Relaxed surfaces of CdZn3P8 (C2)

Miller indices refer to the conventional cell with roughly a = 7.2 Å, b = 7.2 Å, c = 18.8 Å, beta = 90.0°. A slab's termination, or an adsorbate's site, needn't be the most stable one. Unless it was free, the lattice is the bulk crystal's, which may come from another functional.

A (001) slab (2 Cd, 16 P and 6 Zn atoms), relaxed in r2SCAN+rVV10:
24
Lattice="5.0917 0 0 0.0042 5.0917 0 0 0 31.3035" pbc="T T F"
P 4.098 3.665 7.154
Zn 0.66 2.065 7.587
P 5.055 0.045 8.545
P 2.698 2.678 8.498
P 3.508 1.002 9.737
Zn 1.808 4.406 9.879
Zn 4.446 1.752 11.75
P 1.056 3.461 11.89
P 2.69 2.585 13.113
P 0.119 5.022 13.077
P 3.675 4.077 14.31
Cd 1.892 0.767 14.727
Cd 4.327 3.2 16.576
P 1.015 1.42 16.994
P 2.509 2.404 18.19
P 0.074 4.976 18.226
P 1.634 4.039 19.414
Zn 3.341 0.647 19.553
Zn 0.689 3.287 21.425
P 4.091 1.584 21.566
P 5.047 0.037 22.759
P 2.415 2.396 22.805
Zn 3.03 4.434 23.717
P 1.428 0.997 24.15

A (101) slab (8 Cd, 64 P and 24 Zn atoms), relaxed in r2SCAN+rVV10:
96
Lattice="7.1978 0 0 0 20.1488 0 0 0 26.4584" pbc="T T F"
P 3.779 4.991 7.008
P 3.829 0.651 7.318
P 7.144 4.959 7.281
P 7.172 14.817 7.534
P 3.218 10.856 7.569
P 3.661 14.778 7.644
P 5.347 15.908 7.74
Zn 1.914 6.056 7.801
P 1.668 18.185 8.025
Cd 6.093 1.226 8.17
Zn 1.068 11.285 8.218
Cd 2.97 2.846 8.313
P 5.349 5.726 8.273
P 0.397 3.213 8.517
Zn 5.436 7.996 8.495
Zn 4.305 12.681 8.529
P 6.731 12.969 8.606
Zn 1.814 15.921 8.63
P 3.411 19.27 8.788
P 0.134 9.218 9.048
P 3.592 9.301 9.016
P 7.176 19.145 9.014
Zn 5.253 17.811 9.138
P 1.885 7.932 9.154
P 0.019 3.651 10.613
Zn 5.371 5.119 10.611
P 0.086 13.44 10.715
P 3.616 13.408 10.736
P 1.833 14.738 10.739
P 3.524 3.645 10.761
P 0.306 19.554 11.119
P 6.769 9.699 11.16
Zn 4.38 9.848 11.214
Cd 2.827 19.919 11.232
Zn 1.879 6.906 11.301
P 5.307 16.823 11.388
P 1.761 4.597 11.599
Zn 5.445 14.502 11.782
Cd 6.45 1.556 11.868
P 3.926 1.903 12.018
Zn 0.775 11.546 11.953
P 3.166 11.691 11.993
P 7.083 17.732 12.26
P 5.469 6.595 12.442
P 0.036 7.948 12.359
P 3.726 7.9 12.395
P 3.538 17.738 12.378
Zn 1.713 16.225 12.546
Zn 1.713 3.923 13.912
P 5.469 13.554 14.017
P 3.538 2.411 14.08
P 0.036 12.201 14.1
P 3.726 12.249 14.063
P 7.083 2.417 14.198
P 3.926 18.246 14.441
P 3.166 8.458 14.466
Zn 0.775 8.602 14.505
Cd 6.45 18.593 14.591
Zn 5.445 5.647 14.676
P 1.761 15.551 14.86
P 5.307 3.326 15.07
Cd 2.827 0.229 15.227
Zn 4.38 10.301 15.245
Zn 1.879 13.243 15.157
P 0.306 0.595 15.339
P 6.769 10.45 15.299
P 1.833 5.411 15.719
P 0.086 6.709 15.743
P 3.616 6.74 15.722
P 3.524 16.504 15.698
Zn 5.371 15.03 15.848
P 0.019 16.497 15.845
Zn 5.253 2.338 17.32
P 1.885 12.217 17.304
P 7.176 1.003 17.444
P 3.592 10.847 17.442
P 0.134 10.931 17.41
P 3.411 0.878 17.671
Zn 1.814 4.228 17.828
P 6.731 7.18 17.853
Zn 4.305 7.468 17.93
P 0.397 16.936 17.941
Zn 5.436 12.153 17.963
Cd 2.97 17.302 18.146
Zn 1.068 8.864 18.24
P 5.349 14.422 18.186
Cd 6.093 18.923 18.288
P 1.668 1.964 18.433
P 5.347 4.241 18.718
Zn 1.914 14.093 18.658
P 3.661 5.37 18.815
P 7.172 5.331 18.924
P 3.218 9.293 18.889
P 3.829 19.498 19.141
P 7.144 15.19 19.178
P 3.779 15.158 19.45

A (20-1) slab (6 Cd, 48 P and 18 Zn atoms), relaxed in r2SCAN+rVV10:
72
Lattice="7.1978 0 0 -3.5989 19.1196 0 0 0 24.7788" pbc="T T F"
P 3.25 8.943 7.613
P 1.949 12.278 7.72
P 3.612 15.787 7.693
P -1.774 14.635 7.832
P -0.044 15.698 7.846
Zn 0.926 9.018 7.981
P 3.835 1.256 8.157
P 0.183 11.137 8.342
P 3.501 11.054 8.627
Zn -1.72 12.408 8.717
Zn 1.85 14.466 8.663
Cd 6.043 0.329 8.798
Cd -0.598 18.059 8.902
P -3.196 17.479 9.021
P 3.589 7.338 9.095
Zn 5.358 5.811 9.249
P 0.046 7.195 9.214
Zn 1.795 3.865 9.729
P 1.838 6.165 9.88
P 3.598 2.439 9.993
P -0.125 2.576 10.051
P 5.304 3.814 10.44
Zn 0.701 10.547 10.577
P 3.076 10.53 10.704
P -0.488 8.538 10.929
Zn 4.361 8.604 10.936
P 1.777 15.415 10.94
P 3.528 16.704 11.036
P -1.76 13.251 11.079
P 0.006 16.738 11.143
P 3.685 12.265 11.9
Zn -1.849 15.479 11.899
P 0.32 1.646 12.016
P 0 12.242 11.998
Cd 2.856 1.217 12.124
Zn 1.846 6.143 12.309
Zn 1.844 13.642 12.469
Cd 2.857 18.567 12.655
P 0.002 7.544 12.78
P 0.321 18.139 12.763
Zn 5.348 4.306 12.88
P 3.687 7.52 12.878
P 0.005 3.047 13.636
P 3.527 3.081 13.743
P 5.44 6.534 13.7
P 1.776 4.37 13.839
P -0.49 11.247 13.849
Zn 4.36 11.182 13.843
P 3.078 9.254 14.075
Zn 0.702 9.238 14.201
P -1.892 15.971 14.339
P -0.124 17.21 14.729
P 3.599 17.345 14.786
P 1.837 13.619 14.898
Zn 1.796 15.921 15.05
Zn -1.84 13.974 15.529
P 0.045 12.59 15.564
P 3.588 12.448 15.684
P 4.002 2.307 15.759
Cd 6.6 1.726 15.877
Cd 2.444 0.338 15.981
Zn 1.849 5.319 16.115
Zn 5.48 7.377 16.061
P 3.502 8.73 16.152
P 0.184 8.648 16.435
P -3.363 18.53 16.622
Zn 0.927 10.768 16.797
P -0.045 4.086 16.935
P 5.424 5.15 16.948
P 3.611 4 17.086
P 1.949 7.507 17.059
P 3.251 10.843 17.165

A (10-1) slab (8 Cd, 64 P and 24 Zn atoms), relaxed in r2SCAN+rVV10:
96
Lattice="7.1978 0 0 0 20.0993 0 0 0 26.6863" pbc="T T F"
P 3.399 9.302 7.162
P 3.805 3.364 7.288
P 0.017 9.229 7.43
P 0.052 18.924 7.624
P 3.607 18.997 7.652
P 3.183 13.001 7.775
Zn 5.246 8.148 7.9
P 1.921 17.909 7.928
Cd 6.019 2.575 8.082
P 5.508 15.553 8.189
P 1.832 8.451 8.367
Cd 2.924 1.292 8.467
Zn 1.748 6.17 8.509
Zn 1.016 12.738 8.484
Zn 4.311 11.065 8.579
P 0.374 0.703 8.677
P 6.73 10.966 8.672
Zn 5.393 17.857 8.75
P 3.582 4.808 8.893
P 7.05 4.912 8.986
P 5.281 6.178 9.113
P 3.8 14.569 9.145
P 0.018 14.743 9.291
Zn 1.951 16.059 9.387
Zn 1.839 9.022 10.695
P 7.123 0.238 10.79
P 3.585 0.301 10.848
P 0.004 10.497 10.757
P 3.701 10.472 10.83
P 5.365 19.061 10.868
P 0.317 4.434 11.098
Cd 2.838 4.062 11.26
Zn 5.314 7.208 11.297
Zn 4.398 14.122 11.416
P 6.784 14.28 11.378
P 1.894 16.995 11.614
P 5.449 9.515 11.688
Zn 1.755 19.327 11.925
Cd 6.441 2.366 12.047
Zn 0.787 12.364 12
P 3.182 12.228 12.064
P 3.922 1.989 12.16
P 7.16 6.161 12.344
P 3.484 6.244 12.456
P 1.723 7.517 12.492
P 0.129 16.097 12.521
P 3.669 16.065 12.569
Zn 5.487 17.599 12.697
Zn 5.487 10.172 13.989
P 3.669 11.706 14.118
P 1.723 0.155 14.195
P 3.484 1.427 14.23
P 0.129 11.673 14.166
P 7.16 1.511 14.342
P 3.922 5.682 14.527
Cd 6.441 5.306 14.64
P 3.182 15.543 14.622
Zn 0.787 15.406 14.686
Zn 1.755 8.444 14.762
P 5.449 18.255 14.999
P 1.894 10.776 15.072
P 6.784 13.491 15.309
Zn 4.398 13.649 15.271
Zn 5.314 0.464 15.389
Cd 2.838 3.61 15.427
P 0.317 3.238 15.588
P 3.585 7.371 15.838
P 5.365 8.71 15.818
P 7.123 7.433 15.897
P 0.004 17.274 15.93
P 3.701 17.299 15.856
Zn 1.839 18.749 15.991
Zn 1.951 11.711 17.3
P 0.018 13.028 17.395
P 3.8 13.202 17.542
P 5.281 1.493 17.573
P 7.05 2.759 17.701
P 3.582 2.864 17.794
Zn 5.393 9.913 17.936
P 0.374 6.969 18.009
P 6.73 16.805 18.014
Zn 4.311 16.706 18.107
Zn 1.748 1.502 18.177
Cd 2.924 6.38 18.219
Zn 1.016 15.032 18.202
P 1.832 19.32 18.32
P 5.508 12.217 18.498
Cd 6.019 5.097 18.604
P 1.921 9.862 18.758
Zn 5.246 19.622 18.786
P 3.183 14.769 18.911
P 3.607 8.773 19.035
P 0.052 8.847 19.062
P 0.017 18.542 19.257
P 3.805 4.307 19.398
P 3.399 18.469 19.524

A (10-1) slab (8 Cd, 64 P and 24 Zn atoms), relaxed in r2SCAN+rVV10:
96
Lattice="7.1978 0 0 0 20.0993 0 0 0 26.6863" pbc="T T F"
P 3.445 9.271 7.16
P 3.807 3.359 7.311
P 0.052 9.223 7.388
P 0.02 18.938 7.598
P 3.574 18.989 7.654
Zn 5.287 8.104 7.858
P 3.168 12.998 7.862
P 1.881 17.909 7.93
Cd 6.023 2.577 8.092
P 5.502 15.566 8.211
P 1.852 8.438 8.352
Cd 2.911 1.281 8.459
Zn 1.753 6.167 8.51
Zn 0.984 12.739 8.505
Zn 4.314 11.05 8.551
P 0.365 0.698 8.675
P 6.725 10.938 8.651
Zn 5.379 17.866 8.742
P 3.59 4.808 8.906
P 7.065 4.895 8.996
P 5.302 6.167 9.117
P 3.784 14.601 9.176
P 0.008 14.742 9.303
Zn 1.936 16.074 9.395
Zn 1.841 9.01 10.674
P 0 10.484 10.739
P 7.124 0.227 10.787
P 3.585 0.295 10.843
P 3.702 10.468 10.811
P 5.363 19.052 10.868
P 0.329 4.426 11.108
Cd 2.849 4.059 11.27
Zn 5.322 7.202 11.295
Zn 4.396 14.13 11.434
P 6.78 14.282 11.392
P 1.89 16.998 11.624
P 5.445 9.509 11.68
Zn 1.756 19.329 11.929
Cd 6.454 2.354 12.046
P 3.174 12.222 12.046
Zn 0.779 12.356 11.98
P 3.935 1.98 12.152
P 7.169 6.16 12.342
P 3.494 6.244 12.462
P 1.732 7.517 12.486
P 0.128 16.098 12.536
P 3.662 16.069 12.587
Zn 5.483 17.601 12.707
Zn 5.483 10.169 13.98
P 3.662 11.701 14.1
P 1.732 0.154 14.201
P 3.494 1.427 14.225
P 0.128 11.672 14.151
P 7.169 1.511 14.345
P 3.935 5.691 14.534
Cd 6.454 5.317 14.641
P 3.174 15.549 14.64
Zn 0.779 15.415 14.706
Zn 1.756 8.442 14.757
P 5.445 18.262 15.006
P 1.89 10.772 15.062
P 6.78 13.488 15.295
Zn 4.396 13.641 15.252
Zn 5.322 0.469 15.391
Cd 2.849 3.612 15.416
P 0.329 3.246 15.578
P 3.585 7.377 15.843
P 5.363 8.719 15.818
P 7.124 7.444 15.9
P 0 17.287 15.948
P 3.702 17.303 15.875
Zn 1.841 18.76 16.012
Zn 1.936 11.696 17.292
P 0.008 13.028 17.383
P 3.784 13.169 17.51
P 5.302 1.505 17.569
P 7.065 2.776 17.69
P 3.59 2.864 17.78
Zn 5.379 9.905 17.944
P 0.365 6.973 18.012
P 6.725 16.833 18.035
Zn 4.314 16.721 18.135
Zn 1.753 1.504 18.176
Cd 2.911 6.391 18.227
Zn 0.984 15.032 18.181
P 1.852 19.332 18.334
P 5.502 12.205 18.475
Cd 6.023 5.094 18.594
P 1.881 9.862 18.756
P 3.168 14.773 18.824
Zn 5.287 19.667 18.828
P 3.574 8.782 19.032
P 0.02 8.833 19.088
P 0.052 18.547 19.299
P 3.807 4.312 19.376
P 3.445 18.5 19.526

A (001) slab (4 Cd, 32 P and 12 Zn atoms), relaxed in r2SCAN+rVV10 with the first 26 atoms held:
48
Lattice="5.0917 0 0 0.0042 5.0917 0 0 0 50.1127" pbc="T T F"
Zn 3.268 4.333 14.728
Zn 0.809 1.876 16.595
P 4.206 3.567 16.733
P 2.622 2.664 17.921
P 5.066 0.117 17.959
P 3.483 1.02 19.147
Zn 1.789 4.422 19.287
Zn 4.417 1.78 21.157
P 1.027 3.488 21.296
P 2.662 2.613 22.519
P 0.091 5.05 22.483
P 3.645 4.107 23.715
Cd 1.862 0.796 24.132
Cd 4.298 3.23 25.98
P 0.986 1.45 26.398
P 2.481 2.432 27.594
P 0.046 5.005 27.63
P 1.607 4.068 28.816
Zn 3.312 0.676 28.956
Zn 0.672 3.306 30.826
P 4.073 1.61 30.966
P 4.975 0.026 32.154
P 2.43 2.472 32.192
P 1.525 0.889 33.379
Zn 3.219 4.284 33.518
Zn 0.761 1.827 35.385
P 1.218 1.348 7.411
Cd 4.5 3.083 7.575
P 0.129 0.044 8.821
P 2.454 2.438 8.811
P 1.641 4.124 10.02
Zn 3.359 0.72 10.165
Zn 0.713 3.364 12.032
P 4.118 1.662 12.173
P 5.021 0.081 13.365
P 2.473 2.525 13.397
P 1.572 0.942 14.588
P 4.152 3.52 35.525
P 5.011 0.071 36.748
P 2.569 2.621 36.716
P 3.431 0.975 37.939
Zn 1.731 4.381 38.081
Zn 4.373 1.734 39.948
P 0.971 3.454 40.093
P 2.656 2.639 41.301
P 5.052 4.962 41.292
Cd 2.01 0.594 42.538
P 3.747 3.875 42.702
